Relaxed structures from a DFT study of the Σ21 (4-21)[11-2] symmetric tilt grain boundary in CsCl-type RuAl

They can include metastable forms and reference structures, such as a clean host or a free molecule. Learned potentials proposed many of the starting structures, and made any amorphous part.

One form of the boundary (74 Al and 74 Ru atoms), relaxed in r2SCAN:
148
Lattice="10.9604 -5.5807 0 3.6535 5.5807 0 0 0 24.7772" pbc="T T T"
Al 11.451 -4.442 0.006
Al 7.784 1.163 0.017
Ru 2.949 1.93 0.28
Ru 10.237 1.946 0.306
Al 5.366 2.749 0.645
Al 9.002 -2.83 0.655
Ru 4.144 -2.015 0.979
Ru 11.448 -2.029 0.961
Al 2.958 4.332 1.213
Al 6.599 -1.238 1.286
Ru 1.719 -0.462 1.608
Ru 9.022 -0.438 1.622
Al 11.432 0.358 1.944
Al 4.131 0.367 1.979
Ru 10.216 -4.475 2.279
Ru 6.569 1.157 2.284
Al 1.714 1.913 2.466
Al 9.019 1.958 2.544
Ru 4.084 2.764 2.947
Ru 7.777 -2.861 2.954
Al 10.196 -2.047 3.2
Al 6.557 3.56 3.248
Ru 12.661 -1.304 3.533
Ru 5.383 -1.239 3.58
Al 7.778 -0.46 3.887
Al 4.119 5.077 3.881
Ru 10.212 0.364 4.328
Ru 2.832 0.461 4.315
Al 9.059 -4.476 4.52
Al 5.361 1.162 4.511
Ru 11.543 -3.692 4.737
Ru 7.864 1.901 4.829
Al 6.568 -2.79 5.257
Al 2.908 2.901 5.417
Ru 9 -1.984 5.482
Al 4.099 -1.206 5.612
Ru 5.325 3.585 5.552
Ru 11.518 -1.263 5.717
Al 10.347 -3.595 6.789
Ru 6.701 -0.617 6.785
Al 1.82 0.367 6.847
Al 9.146 0.371 6.827
Ru 4.233 1.156 6.839
Ru 11.579 1.2 6.805
Al 6.623 1.893 6.837
Ru 14.036 -0.496 7.145
Ru 9.199 -1.895 8.12
Al 4.39 -1.147 8.093
Al 11.686 -1.134 8.088
Ru 5.569 3.657 8.157
Al 6.801 -2.707 8.429
Al 3.168 2.843 8.486
Ru 11.696 -3.588 8.778
Ru 8.034 1.969 8.791
Al 9.208 -4.357 9.123
Al 5.531 1.225 9.177
Ru 3.078 0.444 9.421
Ru 10.372 0.483 9.387
Al 4.32 5.208 9.721
Al 8.007 -0.382 9.784
Ru 5.621 -1.176 10.123
Ru 12.917 -1.169 10.121
Al 10.446 -1.947 10.418
Al 6.806 3.608 10.444
Ru 8.011 -2.748 10.731
Ru 4.36 2.838 10.771
Al 1.932 2.027 11.093
Al 9.246 2.021 11.111
Ru 10.449 -4.344 11.364
Ru 6.804 1.22 11.389
Al 4.362 0.44 11.712
Al 11.663 0.455 11.695
Ru 1.938 -0.367 12.039
Ru 9.252 -0.364 12.063
Al 6.83 -1.163 12.405
Al 3.162 4.442 12.394
Ru 4.376 -1.946 12.695
Ru 11.664 -1.93 12.669
Al 9.248 -2.749 13.034
Al 5.612 2.83 13.044
Ru 3.165 2.029 13.35
Ru 10.469 2.015 13.367
Al 11.656 -4.332 13.602
Al 8.015 1.238 13.674
Ru 5.592 0.438 14.01
Ru 12.895 0.462 13.996
Al 3.182 -0.358 14.332
Al 10.483 -0.367 14.368
Ru 8.045 -1.157 14.672
Ru 4.398 4.475 14.668
Al 5.595 -1.958 14.932
Al 12.9 -1.913 14.855
Ru 10.53 -2.764 15.335
Ru 6.837 2.861 15.343
Al 8.057 -3.56 15.636
Al 4.418 2.047 15.589
Ru 1.953 1.304 15.922
Ru 9.23 1.239 15.969
Al 10.494 -5.077 16.27
Al 6.836 0.46 16.276
Ru 11.782 -0.461 16.703
Ru 4.402 -0.364 16.716
Al 9.253 -1.162 16.9
Al 5.555 4.476 16.909
Ru 3.07 3.692 17.125
Ru 6.75 -1.901 17.217
Al 8.046 2.79 17.646
Al 11.706 -2.901 17.806
Ru 9.289 -3.585 17.94
Ru 5.613 1.984 17.871
Al 10.515 1.206 18.001
Ru 3.096 1.263 18.106
Al 7.991 -1.893 19.225
Ru 3.035 -1.2 19.193
Ru 10.381 -1.156 19.228
Al 5.468 -0.371 19.215
Al 12.794 -0.367 19.236
Ru 7.913 0.617 19.173
Al 4.267 3.595 19.178
Ru 0.577 0.496 19.534
Ru 9.045 -3.657 20.545
Al 2.928 1.134 20.477
Al 10.224 1.147 20.482
Ru 5.415 1.895 20.509
Al 7.812 2.707 20.818
Al 11.446 -2.843 20.874
Ru 6.58 -1.969 21.179
Ru 2.918 3.588 21.167
Al 5.405 4.357 21.512
Al 9.083 -1.225 21.565
Ru 4.242 -0.483 21.775
Ru 11.536 -0.444 21.809
Al 10.293 -5.208 22.11
Al 6.607 0.382 22.172
Ru 1.697 1.169 22.509
Ru 8.993 1.176 22.511
Al 7.808 -3.608 22.833
Al 4.168 1.947 22.807
Ru 6.603 2.748 23.12
Ru 10.253 -2.838 23.159
Al 5.368 -2.021 23.5
Al 12.682 -2.027 23.481
Ru 7.81 -1.22 23.778
Ru 4.165 4.344 23.753
Al 2.951 -0.455 24.083
Al 10.252 -0.44 24.1
Ru 12.675 0.367 24.428
Ru 5.362 0.364 24.452

One form of the boundary (74 Al and 74 Ru atoms), relaxed in r2SCAN:
148
Lattice="7.3069 0 0 0 11.1615 0 0 0 24.865" pbc="T T T"
Al 1.231 1.596 0.192
Al 4.881 7.175 0.197
Ru 3.659 2.379 0.536
Ru 7.3 7.966 0.528
Al 6.066 3.2 0.894
Al 2.417 8.764 0.89
Ru 1.22 3.98 1.227
Ru 4.856 9.547 1.223
Al 3.686 4.78 1.408
Al 7.296 10.341 1.488
Ru 2.41 11.148 1.816
Ru 6.069 5.584 1.867
Al 1.182 6.386 2.147
Al 4.831 0.787 2.173
Ru 7.295 1.573 2.491
Ru 3.671 7.145 2.499
Al 2.387 2.332 2.797
Al 6.063 7.932 2.842
Ru 4.718 3.255 3.225
Ru 1.125 8.753 3.191
Al 7.236 3.941 3.414
Al 3.593 9.555 3.445
Ru 2.48 4.744 3.747
Ru 6.095 10.295 3.809
Al 1.202 11.133 4.056
Al 4.885 5.624 4.224
Ru 3.559 0.82 4.459
Al 6.006 1.589 4.524
Ru 0.008 6.308 4.496
Al 2.445 7.227 4.547
Ru 1.026 1.971 5.782
Al 3.691 3.087 5.782
Ru 6.188 3.977 5.782
Ru 1.356 4.486 5.782
Ru 4.829 7.789 5.782
Al 7.302 8.648 5.782
Ru 2.352 9.605 5.782
Al 4.751 10.292 5.782
Al 6.006 1.589 7.041
Al 2.445 7.227 7.018
Ru 3.559 0.82 7.106
Ru 0.008 6.308 7.068
Al 4.885 5.624 7.341
Al 1.202 11.133 7.509
Ru 2.48 4.744 7.818
Ru 6.095 10.295 7.756
Al 3.593 9.555 8.12
Al 7.236 3.941 8.151
Ru 4.718 3.255 8.34
Ru 1.125 8.753 8.374
Al 6.063 7.932 8.723
Al 2.387 2.332 8.768
Ru 7.295 1.573 9.074
Ru 3.671 7.145 9.066
Al 4.831 0.787 9.392
Al 1.182 6.386 9.418
Ru 6.069 5.584 9.698
Ru 2.41 11.148 9.749
Al 7.296 10.341 10.077
Al 3.686 4.78 10.157
Ru 1.22 3.98 10.338
Ru 4.856 9.547 10.342
Al 6.066 3.2 10.671
Al 2.417 8.764 10.675
Ru 3.659 2.379 11.028
Ru 7.3 7.966 11.037
Al 1.231 1.596 11.373
Al 4.881 7.175 11.368
Ru 2.419 6.389 11.648
Ru 6.09 0.811 11.655
Al 3.653 0 11.999
Al 0 5.581 11.999
Ru 4.888 4.772 12.349
Ru 1.217 10.351 12.343
Al 2.426 3.986 12.63
Al 6.076 9.565 12.625
Ru 0.007 3.195 12.96
Ru 3.648 8.783 12.969
Al 4.89 2.398 13.323
Al 1.241 7.961 13.326
Ru 2.45 1.615 13.656
Ru 6.087 7.182 13.659
Al 3.621 6.382 13.841
Al 0.01 0.82 13.92
Ru 4.897 0.013 14.248
Ru 1.238 5.577 14.299
Al 6.125 4.775 14.579
Al 2.476 10.374 14.606
Ru 3.636 4.017 14.932
Ru 0.012 9.589 14.923
Al 4.92 8.83 15.23
Al 1.244 3.229 15.275
Ru 6.182 2.409 15.624
Ru 2.589 7.906 15.657
Al 0.071 7.22 15.847
Al 3.713 1.607 15.878
Ru 1.212 0.867 16.242
Ru 4.827 6.417 16.179
Al 6.105 0.028 16.489
Al 2.422 5.537 16.657
Ru 7.299 4.854 16.929
Ru 3.748 10.341 16.891
Al 4.862 3.934 16.979
Al 1.3 9.572 16.956
Al 2.556 0.87 18.215
Ru 4.955 1.557 18.215
Al 0.005 2.514 18.215
Ru 2.478 3.373 18.215
Ru 5.951 6.676 18.215
Ru 1.118 7.185 18.215
Al 3.616 8.074 18.215
Ru 6.281 9.19 18.215
Al 4.862 3.934 19.45
Ru 7.299 4.854 19.501
Al 1.3 9.572 19.474
Ru 3.748 10.341 19.539
Al 2.422 5.537 19.773
Al 6.105 0.028 19.941
Ru 1.212 0.867 20.188
Ru 4.827 6.417 20.251
Al 3.713 1.607 20.552
Al 0.071 7.22 20.583
Ru 6.182 2.409 20.806
Ru 2.589 7.906 20.773
Al 1.244 3.229 21.155
Al 4.92 8.83 21.2
Ru 3.636 4.017 21.498
Ru 0.012 9.589 21.506
Al 2.476 10.374 21.824
Al 6.125 4.775 21.85
Ru 1.238 5.577 22.13
Ru 4.897 0.013 22.181
Al 0.01 0.82 22.51
Al 3.621 6.382 22.589
Ru 2.45 1.615 22.774
Ru 6.087 7.182 22.77
Al 4.89 2.398 23.107
Al 1.241 7.961 23.104
Ru 0.007 3.195 23.47
Ru 3.648 8.783 23.461
Al 2.426 3.986 23.8
Al 6.076 9.565 23.805
Ru 4.888 4.772 24.081
Ru 1.217 10.351 24.087
Al 3.653 0 24.431
Al 0 5.581 24.431
Ru 6.09 0.811 24.775
Ru 2.419 6.389 24.782

One form of the boundary (70 Al and 70 Ru atoms), relaxed in r2SCAN:
140
Lattice="10.9604 -5.5807 0 3.6535 5.5807 0 0 0 23.4387" pbc="T T T"
Ru 6.043 -1.558 0.012
Ru 13.369 -1.575 0.027
Al 8.47 -0.785 0.389
Al 4.825 4.793 0.39
Ru 3.603 0.024 0.696
Ru 10.912 0.015 0.685
Al 9.721 -4.765 0.955
Al 6.038 0.836 0.984
Ru 8.458 1.618 1.337
Ru 1.163 1.586 1.379
Al 7.218 -3.135 1.647
Al 3.592 2.419 1.69
Ru 9.692 -2.403 1.996
Ru 6.027 3.2 2.006
Al 12.137 -1.614 2.242
Al 4.826 -1.587 2.266
Ru 7.231 -0.755 2.639
Ru 3.533 4.807 2.743
Al 9.668 0.032 2.919
Al 2.37 -0.013 2.969
Ru 12.141 0.805 3.172
Ru 4.843 0.79 3.282
Al 7.239 1.583 3.641
Al 10.867 -3.98 3.682
Ru 2.317 2.44 4.03
Ru 9.631 2.444 3.997
Al 8.424 -2.372 4.176
Al 4.815 3.177 4.228
Ru 10.962 -1.564 4.513
Ru 3.653 -1.632 4.569
Al 6.072 -0.75 4.976
Ru 13.245 -0.704 5.093
Ru 8.496 0.024 5.231
Ru 1.121 0.05 5.298
Al 3.612 0.813 5.322
Al 11.001 0.862 5.285
Al 12.153 -3.178 6.54
Ru 7.307 -2.442 6.543
Al 9.681 -1.707 6.523
Ru 3.628 3.153 6.539
Al 6.018 3.87 6.548
Ru 6.061 1.362 6.598
Al 8.526 2.33 6.553
Ru 9.723 -4.196 6.831
Ru 8.514 0.001 7.849
Al 3.709 0.786 7.797
Al 10.959 0.785 7.791
Ru 1.247 0.023 7.871
Al 6.118 -0.796 8.141
Al 13.435 -0.792 8.133
Ru 3.716 -1.67 8.515
Ru 11.026 -1.668 8.504
Al 8.544 -2.445 8.869
Al 4.88 3.148 8.868
Ru 2.399 2.393 9.089
Ru 9.695 2.396 9.106
Al 10.947 -4.027 9.437
Al 7.31 1.544 9.451
Ru 12.237 0.746 9.819
Ru 4.939 0.755 9.83
Al 9.783 -0.041 10.146
Al 2.478 -0.027 10.161
Ru 7.335 -0.822 10.445
Ru 3.677 4.766 10.44
Al 4.919 -1.625 10.821
Al 12.226 -1.624 10.825
Ru 9.787 -2.43 11.099
Ru 6.133 3.152 11.087
Al 7.348 -3.22 11.411
Al 3.675 2.385 11.413
Ru 1.245 1.575 11.746
Ru 8.571 1.558 11.731
Al 9.789 -4.793 12.11
Al 6.143 0.785 12.108
Ru 3.702 -0.015 12.404
Ru 11.011 -0.024 12.416
Al 8.576 -0.836 12.704
Al 4.893 4.765 12.674
Ru 6.156 -1.618 13.057
Ru 13.45 -1.586 13.098
Al 11.022 -2.419 13.41
Al 7.396 3.135 13.367
Ru 8.586 -3.2 13.725
Ru 4.922 2.403 13.715
Al 2.477 1.614 13.961
Al 9.788 1.587 13.985
Ru 7.383 0.755 14.358
Ru 11.081 -4.807 14.462
Al 4.946 -0.032 14.639
Al 12.244 0.013 14.688
Ru 2.473 -0.805 14.892
Ru 9.771 -0.79 15.001
Al 7.375 -1.583 15.361
Al 3.747 3.98 15.401
Ru 4.983 -2.444 15.717
Ru 12.297 -2.44 15.749
Al 9.799 -3.177 15.948
Al 6.19 2.372 15.895
Ru 3.652 1.564 16.233
Ru 10.961 1.632 16.289
Al 8.542 0.75 16.695
Ru 1.369 0.704 16.813
Al 3.613 -0.862 17.005
Al 11.002 -0.813 17.041
Ru 6.118 -0.024 16.951
Ru 13.493 -0.05 17.017
Al 4.932 1.707 18.242
Al 8.595 -3.87 18.267
Ru 10.986 -3.153 18.258
Al 6.088 -2.33 18.273
Ru 8.553 -1.362 18.317
Ru 7.307 2.442 18.262
Al 2.461 3.178 18.259
Ru 4.891 4.196 18.551
Al 3.654 -0.785 19.51
Al 10.905 -0.786 19.516
Ru 6.1 -0.001 19.569
Ru 13.367 -0.023 19.591
Al 1.179 0.792 19.852
Al 8.495 0.796 19.86
Ru 3.588 1.668 20.223
Ru 10.898 1.67 20.234
Al 9.734 -3.148 20.587
Al 6.07 2.445 20.588
Ru 4.919 -2.396 20.826
Ru 12.215 -2.393 20.808
Al 7.303 -1.544 21.17
Al 3.667 4.027 21.156
Ru 9.675 -0.755 21.549
Ru 2.377 -0.746 21.539
Al 4.831 0.041 21.865
Al 12.135 0.027 21.881
Ru 10.937 -4.766 22.159
Ru 7.279 0.822 22.164
Al 2.388 1.624 22.544
Al 9.695 1.625 22.54
Ru 8.481 -3.152 22.806
Ru 4.827 2.43 22.818
Al 10.939 -2.385 23.132
Al 7.266 3.22 23.13

One form of the boundary (38 Al and 38 Ru atoms), relaxed in r2SCAN:
76
Lattice="3.6535 -5.5807 0 3.6535 5.5807 0 0 0 25.4908" pbc="T T T"
Al 4.341 -4.08 0.114
Ru 3.13 2.303 0.412
Al 1.895 -2.486 0.788
Ru 4.336 -1.683 1.09
Al 3.148 4.698 1.346
Ru 1.899 -0.093 1.734
Al 4.301 0.731 2.081
Ru 3.123 -4.1 2.423
Al 1.942 2.261 2.67
Ru 4.34 3.123 3.043
Al 3.078 -1.624 3.367
Ru 5.569 -0.899 3.601
Al 0.723 -0.12 4.062
Ru 3.067 0.715 4.472
Al 5.473 1.486 4.601
Ru 4.305 -3.258 4.903
Al 3.29 3.216 5.266
Al 4.552 -0.877 5.818
Ru 1.994 -1.818 5.854
Ru 1.775 2.332 6.97
Al 2.902 -3.976 7.059
Ru 4.066 1.123 7.189
Ru 6.537 -0.874 7.747
Al 1.697 -0.076 7.67
Al 4.088 -1.438 8.376
Ru 1.72 -2.355 8.609
Ru 4.177 -3.913 9.209
Al 3.029 2.497 9.154
Al 5.388 0.822 9.525
Ru 2.935 0.095 9.919
Al 0.503 -0.727 10.203
Ru 5.385 -1.5 10.574
Al 2.965 -2.306 10.876
Ru 4.221 2.471 11.286
Al 1.74 1.686 11.557
Ru 6.608 0.881 11.824
Al 4.18 0.081 12.21
Ru 1.752 -0.713 12.512
Al 2.966 4.08 12.859
Ru 4.177 -2.303 13.158
Al 5.412 2.486 13.533
Ru 2.971 1.683 13.836
Al 4.159 -4.698 14.091
Ru 5.407 0.093 14.479
Al 3.006 -0.731 14.827
Ru 4.184 4.1 15.169
Al 5.365 -2.261 15.415
Ru 2.967 -3.123 15.788
Al 4.229 1.624 16.112
Ru 1.738 0.899 16.347
Al 6.584 0.12 16.807
Ru 4.24 -0.715 17.218
Al 1.834 -1.486 17.347
Ru 3.002 3.258 17.649
Al 4.016 -3.216 18.011
Al 2.754 0.877 18.564
Ru 5.312 1.818 18.599
Ru 5.532 -2.332 19.715
Al 4.405 3.976 19.804
Ru 3.241 -1.123 19.934
Al 5.61 0.076 20.415
Ru 0.77 0.874 20.493
Al 3.219 1.438 21.121
Ru 5.587 2.355 21.355
Al 4.278 -2.497 21.899
Ru 3.13 3.913 21.954
Al 1.919 -0.822 22.271
Ru 4.372 -0.095 22.665
Al 6.804 0.727 22.949
Ru 1.922 1.5 23.32
Al 4.342 2.306 23.622
Ru 3.086 -2.471 24.032
Al 5.566 -1.686 24.303
Ru 0.698 -0.881 24.57
Al 3.127 -0.081 24.955
Ru 5.555 0.713 25.257

One form of the boundary (38 Al and 38 Ru atoms), relaxed in r2SCAN:
76
Lattice="3.6535 -5.5807 0 3.6535 5.5807 0 0 0 25.383" pbc="T T T"
Al 1.301 -0.284 0.11
Ru 3.733 0.522 0.503
Al 6.153 1.305 0.8
Ru 4.987 -3.497 1.096
Al 3.704 2.88 1.521
Ru 2.453 -1.84 1.774
Al 4.933 -1.124 2.076
Ru 3.746 5.276 2.448
Al 2.508 0.529 2.78
Al 3.699 -3.428 3.095
Ru 4.927 1.281 3.146
Al 4.897 3.623 4.086
Ru 2.418 2.713 4.177
Ru 3.635 -1.154 4.403
Al 6.084 -0.447 4.425
Ru 3.646 -3.845 5.396
Al 4.617 1.216 5.686
Ru 2.223 0.318 5.833
Ru 4.838 -1.403 6.613
Al 3.613 5.04 6.619
Al 2.334 -2.143 6.949
Ru 3.457 2.667 7.233
Al 4.732 -3.731 7.728
Ru 5.929 1.069 7.945
Al 3.541 0.274 8.219
Ru 1.175 -0.54 8.654
Al 6.012 -1.311 8.989
Ru 3.561 -2.088 9.239
Al 4.766 2.661 9.564
Ru 2.36 1.867 9.915
Al 3.566 -4.495 10.241
Ru 4.777 0.289 10.552
Al 2.356 -0.494 10.93
Ru 3.581 4.265 11.222
Al 4.778 -2.111 11.512
Ru 2.353 -2.896 11.863
Al 3.571 1.873 12.197
Ru 1.122 1.102 12.546
Al 6.006 0.284 12.802
Ru 3.574 -0.522 13.195
Al 1.154 -1.305 13.491
Ru 2.32 3.497 13.788
Al 3.603 -2.88 14.213
Ru 4.854 1.84 14.465
Al 2.374 1.124 14.768
Ru 3.561 -5.276 15.139
Al 4.799 -0.529 15.472
Ru 2.38 -1.281 15.837
Al 3.608 3.428 15.787
Al 2.41 -3.623 16.777
Ru 4.889 -2.713 16.868
Al 1.222 0.447 17.117
Ru 3.671 1.154 17.095
Ru 3.661 3.845 18.087
Al 2.69 -1.216 18.377
Ru 5.084 -0.318 18.524
Al 3.694 -5.04 19.31
Ru 2.469 1.403 19.305
Al 4.973 2.143 19.64
Ru 3.85 -2.667 19.925
Al 2.574 3.731 20.42
Ru 1.378 -1.069 20.637
Al 3.766 -0.274 20.911
Ru 6.131 0.54 21.346
Al 1.295 1.311 21.681
Ru 3.746 2.088 21.93
Al 2.541 -2.661 22.256
Ru 4.947 -1.867 22.607
Al 3.74 4.495 22.932
Ru 2.53 -0.289 23.243
Al 4.951 0.494 23.622
Ru 3.726 -4.265 23.913
Al 2.529 2.111 24.204
Ru 4.954 2.896 24.554
Al 3.736 -1.873 24.889
Ru 6.184 -1.102 25.237

One form of the boundary (38 Al and 38 Ru atoms), relaxed in r2SCAN:
76
Lattice="3.6535 -5.5807 0 3.6535 5.5807 0 0 0 25.6997" pbc="T T T"
Al 2.172 -0.44 0.113
Ru 4.578 0.336 0.529
Al 3.38 -4.437 0.804
Ru 2.16 1.916 1.152
Al 4.574 2.733 1.463
Ru 3.374 -2.041 1.792
Al 5.832 -1.273 2.087
Ru 0.969 -0.469 2.405
Al 3.33 0.339 2.854
Ru 5.743 1.149 3.07
Al 4.573 -3.667 3.397
Ru 3.354 2.719 3.844
Al 2.145 -2.045 4.038
Ru 4.581 -1.279 4.376
Al 3.401 5.192 4.449
Ru 2.068 0.24 5.369
Al 4.554 1.042 5.436
Ru 3.263 -3.622 5.683
Al 2.065 2.666 5.986
Ru 6.488 -0.626 6.742
Ru 3.951 -1.169 6.871
Al 1.431 -2.007 6.991
Al 3.902 -3.534 8.016
Ru 5.148 1.224 8.022
Al 2.704 0.489 8.372
Ru 0.32 -0.36 8.834
Al 5.1 -1.177 9.147
Ru 2.595 -1.889 9.373
Al 3.898 2.801 9.767
Ru 1.476 2.01 10.119
Al 6.311 1.273 10.409
Ru 3.902 0.461 10.682
Al 1.52 -0.358 11.168
Ru 6.363 -1.155 11.341
Al 3.907 -1.917 11.702
Ru 5.145 2.836 12.044
Al 2.716 2.058 12.384
Ru 3.911 -4.322 12.686
Al 5.135 0.44 12.963
Ru 2.729 -0.336 13.379
Al 3.927 4.437 13.654
Ru 5.147 -1.916 14.002
Al 2.733 -2.733 14.313
Ru 3.933 2.041 14.642
Al 1.475 1.273 14.936
Ru 6.338 0.469 15.255
Al 3.977 -0.339 15.704
Ru 1.564 -1.149 15.92
Al 2.734 3.667 16.247
Ru 3.953 -2.719 16.693
Al 5.161 2.045 16.888
Ru 2.726 1.279 17.226
Al 3.906 -5.192 17.299
Ru 5.239 -0.24 18.219
Al 2.753 -1.042 18.286
Ru 4.044 3.622 18.533
Al 5.242 -2.666 18.836
Ru 0.819 0.626 19.592
Ru 3.356 1.169 19.721
Al 5.876 2.007 19.84
Ru 2.159 -1.224 20.872
Al 3.405 3.534 20.866
Al 4.603 -0.489 21.222
Ru 6.987 0.36 21.683
Al 2.207 1.177 21.997
Ru 4.712 1.889 22.223
Al 3.409 -2.801 22.617
Ru 5.831 -2.01 22.969
Al 0.996 -1.273 23.258
Ru 3.405 -0.461 23.531
Al 5.787 0.358 24.017
Ru 0.944 1.155 24.191
Al 3.4 1.917 24.552
Ru 2.162 -2.836 24.894
Al 4.591 -2.058 25.234
Ru 3.396 4.322 25.536

The cleaved cell (74 Al and 74 Ru atoms, net moment 6.8 μB), relaxed in r2SCAN:
148
Lattice="7.3069 0 0 0 11.1615 0 0 0 37.865" pbc="T T F"
Ru 1.278 4.738 6.343
Ru 6.23 3.929 6.771
Al 3.697 3.207 6.962
Ru 1.237 2.429 7.33
Al 6.057 1.555 7.674
Al 2.291 7.101 7.695
Ru 3.58 0.834 7.9
Ru 7.266 6.269 7.894
Al 4.846 5.502 8.294
Al 1.172 11.149 8.28
Ru 2.408 4.745 8.55
Ru 6.039 10.36 8.567
Al 3.577 9.594 8.891
Al 7.282 3.941 9.012
Ru 1.114 8.759 9.089
Ru 4.828 3.173 9.252
Al 2.418 2.362 9.612
Al 6.069 7.965 9.55
Ru 3.659 7.179 9.752
Ru 7.277 1.568 9.903
Al 4.83 0.781 10.186
Al 1.196 6.383 10.199
Ru 6.079 5.582 10.519
Ru 2.4 11.153 10.521
Al 7.28 10.346 10.846
Al 3.664 4.79 10.873
Ru 4.843 9.564 11.14
Ru 1.225 3.984 11.185
Al 2.408 8.764 11.423
Al 6.089 3.197 11.509
Ru 3.665 2.383 11.844
Ru 7.301 7.97 11.818
Al 4.862 7.182 12.126
Al 1.229 1.586 12.168
Ru 2.416 6.39 12.425
Ru 6.075 0.811 12.467
Al 3.63 0.003 12.786
Al 7.302 5.59 12.81
Ru 4.874 4.778 13.116
Ru 1.214 10.35 13.114
Al 2.435 3.991 13.444
Al 6.076 9.564 13.41
Ru 3.645 8.788 13.741
Ru 0.01 3.189 13.77
Al 4.885 2.414 14.137
Al 1.24 7.965 14.108
Ru 6.086 7.189 14.435
Ru 2.446 1.614 14.457
Al 3.623 6.385 14.615
Al 0.018 0.81 14.718
Ru 4.892 0.017 15.037
Ru 1.237 5.578 15.09
Al 6.115 4.783 15.355
Al 2.469 10.371 15.385
Ru 3.636 4.027 15.735
Ru 0.008 9.588 15.709
Al 4.917 8.832 16.002
Al 1.253 3.229 16.087
Ru 6.182 2.41 16.418
Ru 2.591 7.908 16.438
Al 0.068 7.222 16.627
Al 3.711 1.613 16.669
Ru 1.21 0.858 17.038
Ru 4.824 6.424 16.961
Al 6.104 0.028 17.276
Al 2.422 5.549 17.442
Ru 7.297 4.86 17.716
Al 1.304 9.567 17.739
Ru 3.75 10.339 17.677
Al 4.875 3.943 17.772
Al 2.562 0.871 19.003
Ru 4.955 1.556 19.002
Al 0.008 2.509 18.994
Ru 2.479 3.372 18.95
Ru 5.95 6.679 19.002
Ru 1.118 7.184 19
Al 3.618 8.071 19
Ru 6.29 9.187 18.997
Al 4.852 3.927 20.24
Ru 7.299 4.846 20.279
Al 1.31 9.565 20.258
Ru 3.749 10.34 20.322
Al 2.426 5.525 20.547
Al 6.109 0.025 20.723
Ru 1.215 0.862 20.971
Ru 4.823 6.404 21.033
Al 3.715 1.595 21.352
Al 0.073 7.216 21.365
Ru 6.181 2.406 21.584
Ru 2.594 7.893 21.555
Al 1.237 3.219 21.956
Al 4.93 8.825 21.971
Ru 3.632 4.007 22.291
Ru 0.018 9.587 22.286
Al 2.479 10.377 22.611
Al 6.115 4.763 22.651
Ru 1.24 5.571 22.905
Ru 4.905 0.006 22.968
Al 0.016 0.823 23.293
Al 3.632 6.363 23.38
Ru 6.091 7.172 23.544
Ru 2.453 1.617 23.575
Al 4.895 2.393 23.888
Al 1.243 7.962 23.88
Ru 3.655 8.774 24.225
Ru 0.005 3.19 24.27
Al 2.423 3.985 24.589
Al 6.09 9.554 24.573
Ru 4.88 4.757 24.904
Ru 1.213 10.358 24.873
Al 3.644 -0.001 25.209
Al 7.305 5.579 25.194
Ru 6.086 0.805 25.557
Ru 2.414 6.375 25.564
Al 4.876 7.169 25.833
Al 1.225 1.587 25.873
Ru 3.663 2.381 26.184
Ru 0.002 7.964 26.173
Al 2.436 8.776 26.485
Al 6.078 3.176 26.579
Ru 4.871 9.552 26.832
Ru 1.21 3.978 26.858
Al 3.646 4.765 27.157
Al 7.304 10.37 27.152
Ru 6.071 5.577 27.466
Ru 2.429 11.149 27.474
Al 4.858 0.788 27.818
Al 1.188 6.352 27.817
Ru 3.631 7.154 28.092
Ru 0.031 1.607 28.237
Al 2.45 2.375 28.449
Al 6.064 7.941 28.445
Ru 1.187 8.733 28.724
Ru 4.802 3.211 28.894
Al 7.261 3.996 29.093
Al 3.622 9.532 29.06
Ru 2.419 4.77 29.431
Ru 6.1 10.336 29.463
Al 4.852 5.594 29.722
Al 1.209 11.073 29.697
Ru 3.588 0.749 30.093
Ru 7.284 6.343 30.083
Al 5.92 1.513 30.25
Al 2.395 7.133 30.329
Ru 4.829 7.94 30.704
Al 7.264 8.68 30.953
Ru 2.383 9.472 31.28
Al 4.732 10.268 31.521
